Relaxed point defects in Zr6Nb2O17 (C2)

Each is one defect in a periodic cell, named by the atoms that it adds and removes. Nearby atoms may have rearranged, and its site needn't be the most stable one. Unless it was free, the lattice is the bulk crystal's, which may come from another functional.

Zr in place of one O atom (Nb16O135Zr49, charge +5, atomic moments summing to 0.9 μB), loosely relaxed in r2SCAN:
200
Lattice="0 10.4991 0 -1.0421 5.2495 9.9058 20.24 2.6248 4.9871" pbc="T T T"
O 1.162 9.942 1.318
O 1.291 2.302 1.435
O 1.37 7.444 1.421
O 2.228 4.758 1.509
O 3.71 10.167 1.593
O 6.334 4.929 1.674
O 6.43 10.142 1.74
O 3.995 2.866 1.81
O 3.871 7.573 1.984
O 6.437 7.503 2.229
O 6.422 2.197 2.261
O 8.827 2.221 2.597
O 8.846 7.48 2.593
O 11.364 2.315 2.879
Zr 2.396 6.339 2.861
O 11.365 7.551 2.883
Zr 2.297 3.011 3.027
Zr 5.121 9.028 3.044
Zr 2.063 10.558 2.992
Zr 5.324 3.819 3.184
Nb 7.532 6.079 3.272
Nb 7.556 11.262 3.294
Zr 9.965 3.751 3.634
O 0.569 6.501 3.645
Zr 9.995 9.012 3.67
O 0.585 11.793 3.653
O 0.64 3.862 3.935
O 5.525 5.745 3.902
O 0.808 9.145 3.932
O 5.572 10.879 3.926
O 7.58 4.189 4.043
O 3.295 4.511 3.969
Zr 12.419 5.964 3.982
Zr 12.426 11.216 3.982
O 3.305 9.464 4.117
O 7.795 9.451 4.107
O 3.118 12.109 4.219
Zr 14.949 3.706 4.291
Zr 14.952 8.944 4.286
O 10.122 5.664 4.387
O 10.153 10.943 4.389
Nb 17.466 5.929 4.561
Nb 17.453 11.182 4.562
O 2.945 7.051 4.696
O 5.451 2.947 4.938
O 12.118 4.044 4.861
O 5.505 8.22 4.851
O 12.116 9.296 4.857
O 14.313 5.542 5.068
O 7.717 6.704 5.051
O 14.319 10.785 5.067
O 7.686 11.963 5.068
O 16.696 4.312 5.447
O 16.717 9.542 5.439
O 9.58 3.089 5.492
O 9.641 8.32 5.533
Zr 4.754 6.459 5.648
Zr 4.762 11.624 5.619
Nb 2.066 3.659 5.694
O 19.089 6.291 5.713
Nb 2.209 8.774 5.65
O 19.021 11.463 5.712
O 11.985 6.799 5.801
O 11.995 12.057 5.803
Zr 7.348 8.636 5.938
Zr 7.333 3.382 5.961
O 14.27 8.19 6.035
O 14.28 13.444 6.049
O 16.607 6.865 6.058
O 16.572 12.104 6.057
Zr 9.782 6.383 6.247
Zr 9.782 11.647 6.244
O 0.748 4.965 6.295
O 0.877 10.149 6.252
O 19.062 3.642 6.402
O 19.159 8.879 6.424
O 0.831 12.805 6.43
O 3.343 5.051 6.549
O 0.836 7.579 6.467
Nb 12.221 8.599 6.64
O 3.345 10.245 6.565
Nb 12.234 13.858 6.641
O 5.901 4.884 6.707
O 5.936 10.132 6.684
Zr 14.675 6.306 6.897
Zr 14.656 11.546 6.899
O 3.3 12.924 6.854
O 8.379 4.961 7.033
O 3.303 7.726 7.033
O 8.396 10.21 7.033
O 5.868 7.459 7.197
Zr 17.238 8.556 7.196
O 5.867 12.713 7.219
Zr 17.188 13.758 7.197
O 10.932 4.814 7.308
O 10.932 10.069 7.313
Zr 19.608 5.337 7.482
Zr 19.847 10.645 7.458
O 8.297 7.466 7.555
O 8.309 12.726 7.554
O 13.354 4.766 7.679
Zr 1.887 6.16 7.664
O 13.353 10.004 7.68
Zr 1.914 11.45 7.662
O 10.839 7.557 7.84
O 10.836 12.81 7.824
O 15.922 4.891 7.973
Zr 4.633 9.075 8.046
O 15.934 10.144 7.967
Zr 4.545 14.337 7.97
Nb 6.991 6.039 8.243
O 13.302 7.426 8.169
Nb 7.011 11.303 8.223
O 13.298 12.674 8.174
O 18.349 6.961 8.285
O 18.41 12.233 8.303
O 15.885 7.455 8.494
O 15.881 12.681 8.505
O 0.08 6.429 8.612
Zr 9.449 9.014 8.602
O 0.077 11.63 8.552
Zr 9.459 14.272 8.608
O 18.327 9.65 8.699
O 18.273 14.861 8.736
O 4.979 10.947 8.842
O 2.567 14.916 8.838
O 4.972 5.654 8.932
Zr 11.901 5.968 8.937
Zr 11.896 11.217 8.933
O 0.009 9.066 8.995
O 7.182 9.471 9.039
O 2.659 9.749 8.959
O 0.103 14.22 8.983
O 7.254 14.727 9.056
Zr 14.439 8.953 9.235
Zr 14.423 14.208 9.237
O 9.606 10.935 9.349
O 9.66 5.683 9.356
Nb 16.94 5.935 9.538
O 2.479 7.017 9.496
Nb 16.977 11.174 9.506
O 2.489 12.363 9.472
Zr 19.516 8.044 9.768
O 4.964 8.182 9.796
O 11.589 9.3 9.814
Zr 19.546 13.275 9.839
O 4.938 13.543 9.802
O 11.623 14.536 9.811
O 13.798 5.545 10.02
O 7.187 6.715 10.012
Nb 1.539 8.634 10.02
O 13.794 10.788 10.016
O 7.111 11.986 10.007
Nb 1.617 13.997 10.269
O 16.194 9.555 10.39
O 16.169 14.806 10.395
O 9.082 8.337 10.467
Zr 4.3 11.817 10.528
O 9.106 13.564 10.464
O 18.557 6.255 10.664
Zr 4.199 6.453 10.663
O 18.597 11.504 10.668
O 11.484 6.808 10.766
O 11.473 12.048 10.758
Zr 6.805 8.632 10.868
Zr 6.85 13.925 10.886
O 16.071 6.865 11.021
O 13.76 8.199 10.992
O 16.102 12.098 11.008
O 13.774 13.439 10.999
Zr 9.272 6.401 11.201
Zr 9.263 11.637 11.207
O 18.573 8.917 11.36
O 18.58 14.156 11.367
Nb 11.714 8.611 11.59
Nb 11.715 13.85 11.594
Zr 14.152 11.547 11.841
Zr 14.142 6.307 11.852
O 7.826 10.208 11.987
O 7.887 15.458 11.983
Zr 16.684 13.79 12.129
Zr 16.699 8.547 12.153
O 10.403 10.065 12.263
O 10.423 15.313 12.261
Zr 19.243 10.599 12.45
Zr 19.28 15.877 12.474
O 12.833 10.01 12.634
O 12.841 15.255 12.635
O 15.405 10.144 12.924
O 15.407 15.391 12.92
O 12.782 7.426 13.128
O 12.782 12.669 13.12
O 17.832 12.226 13.225
O 17.854 17.462 13.237
O 15.357 12.693 13.445
O 15.357 7.454 13.451
O 17.788 9.638 13.677
O 17.794 14.868 13.669
Zr 19.02 7.99 14.725
Zr 18.945 13.337 14.661

Nb in place of one O atom (Nb17O135Zr48, charge +1), loosely relaxed in r2SCAN:
200
Lattice="0 10.4991 0 -1.0421 5.2495 9.9058 20.24 2.6248 4.9871" pbc="T T T"
O 1.313 10.006 1.322
O 1.317 2.196 1.421
O 1.339 4.795 1.375
O 1.332 7.478 1.415
O 3.852 10.268 1.487
O 3.799 4.822 1.612
O 6.458 4.919 1.712
O 6.43 10.114 1.761
O 3.831 7.705 1.909
O 6.316 2.216 2.236
O 6.396 7.465 2.223
O 8.783 2.222 2.581
O 8.839 7.495 2.579
Zr 2.402 6.253 2.682
Zr 2.349 11.229 2.687
Nb 2.428 3.477 2.779
O 11.353 2.297 2.885
O 11.368 7.546 2.891
Zr 5.027 9.051 3.04
Zr 5.192 3.89 3.118
Nb 7.561 6.063 3.26
Nb 7.501 11.271 3.276
O 0.589 6.327 3.598
O 0.549 11.556 3.604
Zr 9.961 3.756 3.651
Zr 9.984 9.019 3.668
O 5.637 5.741 3.934
O 3.146 9.7 3.925
O 5.523 10.903 3.928
Zr 12.433 5.942 3.99
Zr 12.433 11.201 3.992
O 0.697 3.651 4.068
O 7.772 4.229 4.107
O 0.638 8.929 4.074
O 7.8 9.481 4.136
O 3.4 4.697 4.227
Zr 14.982 3.684 4.306
Zr 14.975 8.93 4.306
O 10.17 5.67 4.39
O 10.181 10.934 4.401
O 2.996 12.499 4.388
O 2.955 7.194 4.492
Nb 17.508 5.908 4.587
Nb 17.51 11.143 4.597
O 5.457 8.233 4.826
O 5.514 2.972 4.879
O 12.118 4.028 4.872
O 12.135 9.284 4.862
O 7.774 6.75 5.039
O 7.704 11.967 5.044
O 14.308 5.514 5.092
O 14.312 10.768 5.086
Nb 2.137 8.84 5.435
O 9.635 3.066 5.518
O 16.695 4.284 5.47
O 9.696 8.333 5.542
O 16.694 9.528 5.471
Nb 2.164 3.582 5.57
Zr 4.611 6.417 5.555
Zr 4.733 11.704 5.616
O 19.042 6.202 5.769
O 11.99 6.782 5.812
O 19.046 11.453 5.764
O 11.994 12.037 5.818
Zr 7.323 3.387 5.942
Zr 7.285 8.624 5.932
O 14.259 8.165 6.044
O 14.266 13.417 6.047
O 16.586 6.849 6.077
O 16.581 12.087 6.079
Zr 9.777 6.395 6.239
O 0.837 4.89 6.264
O 0.818 10.106 6.293
Zr 9.779 11.636 6.251
O 19.085 3.588 6.418
O 0.82 7.524 6.414
O 19.1 8.861 6.433
O 3.322 10.304 6.417
O 0.854 12.801 6.456
O 3.325 5.042 6.622
Nb 12.223 8.58 6.641
O 5.893 4.851 6.708
O 5.895 10.123 6.692
Nb 12.233 13.836 6.65
Zr 14.698 6.284 6.918
O 3.267 7.74 6.877
Zr 14.688 11.53 6.915
O 3.324 12.945 6.873
O 8.378 4.967 7.028
O 8.375 10.204 7.025
O 5.813 7.419 7.158
Zr 17.271 8.514 7.225
O 5.858 12.693 7.198
Zr 17.242 13.752 7.222
O 10.93 4.807 7.318
O 10.934 10.055 7.321
Zr 19.79 5.271 7.519
O 8.27 7.475 7.54
Zr 19.862 10.579 7.537
O 8.297 12.721 7.546
Zr 1.871 6.196 7.633
O 13.359 4.737 7.698
O 13.358 9.981 7.693
Zr 1.897 11.415 7.657
O 10.836 12.795 7.845
O 10.831 7.539 7.852
O 15.929 4.863 7.994
Zr 4.508 9.074 7.971
O 15.933 10.11 7.991
Zr 4.521 14.304 8.01
Nb 6.956 6.032 8.192
O 13.303 7.401 8.18
Nb 6.983 11.284 8.223
O 13.304 12.651 8.183
O 18.4 6.925 8.32
O 18.377 12.173 8.321
O 15.895 7.418 8.526
O 0.059 11.551 8.545
O 15.879 12.667 8.52
O 0.071 6.322 8.564
Zr 9.434 9.006 8.599
Zr 9.44 14.267 8.606
O 18.301 14.837 8.75
O 18.331 9.602 8.757
O 2.649 9.747 8.778
O 4.982 5.637 8.902
Zr 11.903 5.948 8.947
O 4.999 10.921 8.879
Zr 11.908 11.193 8.942
O 2.563 14.902 8.86
O 0.032 8.923 8.99
O 0.091 14.16 9.018
O 7.238 9.472 9.058
O 7.242 14.726 9.064
Zr 14.457 8.929 9.251
Zr 14.455 14.186 9.256
O 9.643 5.674 9.364
O 9.65 10.913 9.354
O 2.521 7.068 9.454
Nb 16.983 11.147 9.54
O 2.457 12.326 9.462
Nb 16.999 5.895 9.554
Zr 19.581 7.979 9.821
O 4.898 8.255 9.785
O 11.604 9.278 9.83
Zr 19.581 13.189 9.839
O 4.924 13.469 9.805
O 11.602 14.532 9.825
O 13.789 5.519 10.044
O 7.113 6.725 9.982
O 13.792 10.763 10.038
O 7.185 11.977 9.991
Nb 1.634 8.696 10.119
Nb 1.626 14.04 10.323
O 16.178 9.529 10.423
O 16.175 14.782 10.425
O 9.086 8.305 10.457
O 9.119 13.566 10.464
Zr 4.233 6.425 10.586
Zr 4.183 11.692 10.574
O 18.567 6.207 10.705
O 18.528 11.455 10.718
O 11.464 6.792 10.766
O 11.47 12.038 10.762
Zr 6.776 8.641 10.863
Zr 6.796 13.889 10.879
O 16.087 6.835 11.04
O 13.757 8.163 10.998
O 16.073 12.093 11.03
O 13.746 13.416 10.996
Zr 9.252 6.391 11.204
Zr 9.274 11.641 11.194
O 18.581 8.848 11.371
O 18.581 14.114 11.377
Nb 11.724 8.584 11.602
Nb 11.72 13.836 11.601
Zr 14.184 6.278 11.87
Zr 14.179 11.532 11.865
O 7.879 10.208 11.971
O 7.862 15.459 11.984
Zr 16.738 8.515 12.18
Zr 16.747 13.763 12.186
O 10.422 10.049 12.267
O 10.418 15.305 12.27
Zr 19.304 10.569 12.474
Zr 19.316 15.807 12.513
O 12.846 15.234 12.648
O 12.848 9.984 12.651
O 15.412 10.114 12.944
O 15.415 15.36 12.946
O 12.789 7.4 13.133
O 12.789 12.647 13.132
O 17.85 12.189 13.283
O 17.865 17.426 13.271
O 15.37 7.422 13.473
O 15.36 12.672 13.469
O 17.801 9.599 13.697
O 17.802 14.849 13.714
Zr 19.071 7.943 14.768
Zr 19.097 13.204 14.813

Nb in place of one O atom (Nb17O135Zr48, charge +3), loosely relaxed in r2SCAN:
200
Lattice="0 10.4991 0 -1.0421 5.2495 9.9058 20.24 2.6248 4.9871" pbc="T T T"
O 1.32 7.094 1.232
O 3.835 4.921 1.4
O 3.954 10.121 1.381
O 1.307 4.432 1.534
O 1.503 9.76 1.521
O 6.416 4.833 1.696
O 6.459 10.089 1.706
O 1.127 1.728 1.837
O 3.784 2.378 1.862
O 3.793 7.584 1.885
O 6.353 2.181 2.183
O 6.373 7.411 2.174
Nb -0.137 10.557 2.544
O 8.784 2.2 2.573
O 8.796 7.455 2.58
Zr 2.464 5.993 2.658
Zr 2.694 11.204 2.706
O 11.336 2.327 2.908
O 11.34 7.579 2.911
Zr 5.022 3.743 2.977
Zr 5.063 8.943 2.968
Nb 7.479 6 3.232
Nb 7.469 11.261 3.221
Zr 9.928 3.769 3.647
O 0.631 6.172 3.565
Zr 9.936 9.025 3.651
O 3.108 4.291 3.832
O 5.455 5.613 3.846
O 3.142 9.473 3.826
O 5.377 10.871 3.808
Zr 12.411 6 4.021
O 0.535 8.911 4.044
Zr 12.408 11.245 4.036
O 7.731 4.202 4.077
O 7.719 9.465 4.076
O 0.635 3.67 4.177
Zr 14.947 3.793 4.343
O 10.16 5.663 4.427
O 2.992 6.981 4.433
Zr 14.967 9.035 4.364
O 10.156 10.924 4.435
O 2.933 12.221 4.469
Nb 17.526 6.063 4.582
Nb 17.553 11.267 4.627
O 5.385 2.952 4.793
O 5.43 8.187 4.799
O 12.159 4.074 4.917
O 12.149 9.327 4.918
Zr -0.502 5.386 5.049
O 7.634 6.688 5.006
O 7.566 11.943 4.999
O 14.285 5.618 5.133
O 14.308 10.856 5.135
Zr -0.492 10.624 5.22
Nb 2.172 3.394 5.323
Nb 2.15 8.641 5.308
O 9.563 3.046 5.489
O 16.642 4.424 5.475
O 9.569 8.307 5.497
O 16.716 9.664 5.516
Zr 4.706 6.382 5.571
Zr 4.733 11.63 5.591
O 19.077 6.376 5.738
O 11.965 6.851 5.832
O 11.983 12.099 5.848
Zr 7.286 3.361 5.893
Zr 7.3 8.603 5.887
O 19.212 11.694 6
O 16.62 6.949 6.107
O 0.776 7.1 6.115
O 14.288 8.24 6.098
O 16.633 12.208 6.121
O 0.789 12.318 6.136
O 14.3 13.499 6.101
O 18.94 3.855 6.272
O 3.283 4.89 6.346
Zr 9.777 6.401 6.265
O 3.294 10.147 6.341
Zr 9.778 11.653 6.276
O 19.045 8.836 6.399
O 0.759 4.43 6.533
O 0.799 9.616 6.595
O 5.895 10.084 6.639
O 5.883 4.827 6.658
Nb 12.243 8.628 6.694
Nb 12.258 13.891 6.696
O 3.247 12.84 6.849
Zr 14.727 6.365 6.949
O 3.223 7.602 6.85
O 8.376 4.947 7.006
O 8.37 10.202 7.009
Zr 14.683 11.613 6.966
O 5.822 7.421 7.133
O 5.827 12.674 7.143
Zr 17.159 13.897 7.194
O 10.95 4.834 7.343
Zr 17.229 8.621 7.297
O 10.927 10.075 7.337
Zr 19.944 5.719 7.429
Zr -0.739 7.992 7.408
O 8.26 7.451 7.532
Zr 19.955 10.331 7.504
O 8.262 12.709 7.526
Zr -0.755 13.25 7.45
Zr 1.921 5.998 7.601
Zr 1.939 11.276 7.61
O 13.408 4.81 7.746
O 13.358 10.062 7.736
O 10.819 7.574 7.867
Zr 4.51 8.986 7.894
O 10.816 12.833 7.862
Zr 4.474 14.229 7.935
O 15.931 10.244 8.05
O 16.068 5.003 8.064
Nb 6.943 6.003 8.172
O 13.305 7.468 8.215
Nb 6.952 11.261 8.184
O 13.288 12.726 8.224
O 18.375 7.007 8.415
O 18.31 12.37 8.414
O 0.122 6.34 8.478
O 0.109 11.543 8.455
O 15.84 12.804 8.53
O 15.867 7.556 8.563
Zr 9.41 9.022 8.597
Zr 9.415 14.283 8.596
O 18.352 9.704 8.742
O 19.161 14.719 8.702
O 4.915 5.615 8.78
O 2.611 9.604 8.795
O 4.936 10.861 8.781
O 2.568 14.839 8.785
Zr 11.915 6 8.983
O 7.218 9.461 9.029
Zr 11.885 11.248 8.975
O 7.231 14.721 9.039
O 0.116 8.853 9.142
O 0.077 14.165 9.085
Zr 14.44 9.04 9.316
Zr 14.462 14.269 9.323
O 9.647 5.676 9.381
O 2.421 7.016 9.418
O 9.638 10.921 9.376
O 2.485 12.261 9.371
Nb 17.009 11.297 9.555
Nb 16.942 6.107 9.676
O 4.872 8.222 9.727
O 4.909 13.463 9.745
O 11.621 9.326 9.863
O 11.652 14.589 9.873
O 7.053 6.699 9.951
O 7.105 11.945 9.958
O 13.842 5.619 10.095
O 13.776 10.868 10.078
Nb 1.725 8.699 10.227
Nb 1.66 13.903 10.287
O 9.05 8.297 10.444
O 9.065 13.558 10.445
O 16.261 14.916 10.443
Zr 4.25 6.391 10.518
O 16.177 9.67 10.466
Zr 4.216 11.643 10.518
O 18.53 6.26 10.765
O 11.473 6.841 10.797
Zr 6.775 8.618 10.839
O 18.57 11.534 10.795
O 11.456 12.103 10.788
Zr 6.798 13.865 10.844
O 16.102 12.243 11.049
O 16.05 7.015 11.091
O 13.746 8.26 11.059
O 13.767 13.515 11.052
Zr 9.265 6.399 11.221
Zr 9.258 11.653 11.217
O 18.561 8.912 11.401
O 18.535 14.229 11.449
Nb 11.716 8.645 11.64
Nb 11.724 13.889 11.647
Zr 14.149 6.388 11.943
Zr 14.185 11.63 11.892
O 7.853 10.198 11.963
O 7.872 15.45 11.972
Zr 16.722 8.698 12.235
O 10.402 10.081 12.29
Zr 16.752 13.907 12.278
O 10.415 15.329 12.299
O 12.835 10.077 12.677
O 12.847 15.319 12.694
O 15.41 10.251 12.985
O 15.436 15.503 13.012
O 12.763 7.48 13.185
O 12.781 12.73 13.168
O 17.85 7.069 13.327
O 17.883 12.382 13.342
O 15.366 7.537 13.523
O 15.361 12.792 13.506
O 17.865 9.778 13.662
O 17.881 15.061 13.772
Zr 19.054 8.079 14.669
Zr 19.194 13.301 14.847

Nb in place of one O atom (Nb17O135Zr48, charge +5), loosely relaxed in r2SCAN:
200
Lattice="0 10.4991 0 -1.0421 5.2495 9.9058 20.24 2.6248 4.9871" pbc="T T T"
O 1.148 9.92 1.292
O 1.363 7.437 1.399
O 1.342 2.207 1.545
O 2.075 4.737 1.547
O 3.711 10.139 1.546
O 6.351 4.937 1.673
O 6.429 10.137 1.738
O 3.993 3.008 1.799
O 3.875 7.537 1.964
O 6.44 7.508 2.229
O 6.407 2.187 2.259
O 8.822 2.22 2.599
O 8.85 7.478 2.593
Zr 2.374 6.347 2.849
O 11.364 2.315 2.881
O 11.369 7.551 2.887
Zr 2.038 10.583 2.935
Zr 5.105 9.019 3.034
Nb 2.329 3.022 3.099
Zr 5.34 3.83 3.184
Nb 7.541 6.081 3.273
Nb 7.557 11.254 3.293
Zr 9.966 3.75 3.638
O 0.56 6.533 3.65
Zr 10 9.013 3.675
O 0.627 11.82 3.753
O 0.651 3.899 3.92
O 3.295 4.548 3.943
O 5.536 5.747 3.913
O 0.786 9.165 3.92
O 5.596 10.846 3.935
O 7.584 4.19 4.044
Zr 12.421 5.962 3.986
Zr 12.427 11.216 3.985
O 3.248 12.061 3.983
O 7.816 9.448 4.111
O 3.275 9.462 4.068
Zr 14.951 3.704 4.297
Zr 14.949 8.941 4.289
O 10.117 5.664 4.388
O 10.154 10.945 4.392
Nb 17.474 5.93 4.573
Nb 17.443 11.176 4.566
O 2.944 7.057 4.689
O 5.499 8.228 4.848
O 5.448 2.946 4.936
O 12.111 4.045 4.867
O 12.116 9.297 4.861
O 14.312 5.539 5.077
O 7.718 6.706 5.054
O 14.319 10.784 5.071
O 7.676 11.961 5.07
O 16.709 9.543 5.446
O 9.574 3.085 5.494
O 16.702 4.311 5.455
O 9.647 8.318 5.539
Nb 2.039 3.69 5.641
Nb 2.208 8.781 5.625
Zr 4.8 11.615 5.618
O 19.099 6.279 5.737
Zr 4.755 6.466 5.652
O 19.011 11.463 5.709
O 11.983 6.799 5.802
O 11.992 12.057 5.806
Zr 7.354 8.634 5.936
Zr 7.337 3.38 5.961
O 14.268 8.186 6.037
O 14.274 13.443 6.049
O 16.608 6.865 6.063
O 16.569 12.11 6.06
Zr 9.785 11.646 6.249
O 0.731 5.021 6.261
Zr 9.785 6.382 6.25
O 0.879 10.159 6.251
O 19.084 3.633 6.417
O 19.15 8.881 6.434
O 0.831 12.842 6.444
O 3.34 5.063 6.53
O 0.831 7.607 6.472
O 3.352 10.245 6.536
Nb 12.221 8.598 6.644
Nb 12.237 13.857 6.646
O 5.899 4.88 6.712
O 5.944 10.132 6.686
O 3.308 12.911 6.753
Zr 14.675 6.304 6.904
Zr 14.658 11.547 6.902
O 8.381 4.958 7.031
O 3.297 7.734 7.029
O 8.4 10.205 7.035
O 5.867 7.46 7.198
Zr 17.234 8.554 7.204
O 5.87 12.708 7.218
Zr 17.201 13.764 7.202
O 10.935 4.814 7.313
O 10.934 10.069 7.319
Zr 19.651 5.332 7.501
Zr 19.836 10.655 7.456
O 8.297 7.463 7.557
Zr 1.914 11.462 7.627
O 8.31 12.724 7.558
O 13.358 4.762 7.686
Zr 1.879 6.167 7.654
O 13.353 10.003 7.683
O 10.84 7.556 7.845
O 10.837 12.809 7.827
Zr 4.519 14.324 7.941
O 15.929 4.892 7.98
Zr 4.63 9.07 8.042
O 15.929 10.146 7.973
Nb 6.994 6.032 8.241
O 13.301 7.424 8.172
Nb 7.016 11.298 8.227
O 13.301 12.673 8.179
O 18.346 6.964 8.294
O 18.405 12.232 8.306
O 15.881 7.456 8.498
O 0.087 11.606 8.547
O 15.884 12.685 8.509
O 0.07 6.412 8.605
Zr 9.45 9.012 8.606
Zr 9.462 14.272 8.614
O 18.317 9.659 8.705
O 18.292 14.863 8.74
O 4.972 10.942 8.829
O 2.552 14.908 8.795
O 4.965 5.644 8.927
Zr 11.902 5.967 8.941
Zr 11.898 11.217 8.936
O 7.177 9.468 9.041
O 2.645 9.745 8.967
O 0.096 14.21 8.97
O 0.005 9.023 9.051
O 7.265 14.731 9.059
Zr 14.436 8.953 9.238
Zr 14.43 14.206 9.243
O 9.655 5.685 9.358
O 9.591 10.935 9.35
O 2.513 12.372 9.434
Nb 16.944 5.938 9.541
O 2.463 7.01 9.521
Nb 16.971 11.177 9.511
Zr 19.507 8.065 9.775
O 4.953 8.18 9.794
O 11.578 9.302 9.82
Zr 19.543 13.271 9.847
O 4.94 13.553 9.785
O 11.61 14.537 9.817
O 13.796 5.54 10.027
O 7.172 6.714 10.01
O 13.787 10.786 10.023
O 7.089 11.984 10.01
Nb 1.558 8.645 10.064
Nb 1.615 13.983 10.241
O 16.182 9.559 10.395
O 16.177 14.804 10.402
O 9.073 8.333 10.468
Zr 4.322 11.824 10.518
O 9.099 13.558 10.465
Zr 4.208 6.439 10.641
O 18.56 6.26 10.667
O 18.589 11.506 10.678
O 11.48 6.809 10.767
O 11.466 12.048 10.758
Zr 6.804 8.629 10.87
Zr 6.853 13.927 10.884
O 16.069 6.867 11.021
O 13.755 8.197 10.993
O 16.097 12.1 11.016
O 13.767 13.437 10.999
Zr 9.273 6.401 11.204
Zr 9.267 11.635 11.212
O 18.558 8.93 11.364
O 18.579 14.154 11.374
Nb 11.716 8.61 11.594
Nb 11.715 13.849 11.597
Zr 14.153 11.546 11.847
Zr 14.141 6.306 11.855
O 7.831 10.206 11.988
O 7.889 15.457 11.982
Zr 16.688 13.787 12.142
Zr 16.69 8.549 12.155
O 10.405 10.064 12.268
O 10.423 15.312 12.265
Zr 19.243 10.601 12.463
Zr 19.268 15.869 12.473
O 12.835 10.008 12.64
O 12.84 15.253 12.638
O 15.406 10.146 12.935
O 15.407 15.387 12.922
O 12.781 7.425 13.131
O 12.784 12.665 13.123
O 17.842 12.225 13.245
O 17.841 17.454 13.231
O 15.351 7.452 13.454
O 15.359 12.693 13.453
O 17.784 9.633 13.687
O 17.797 14.859 13.684
Zr 19.004 7.98 14.713
Zr 18.97 13.329 14.69
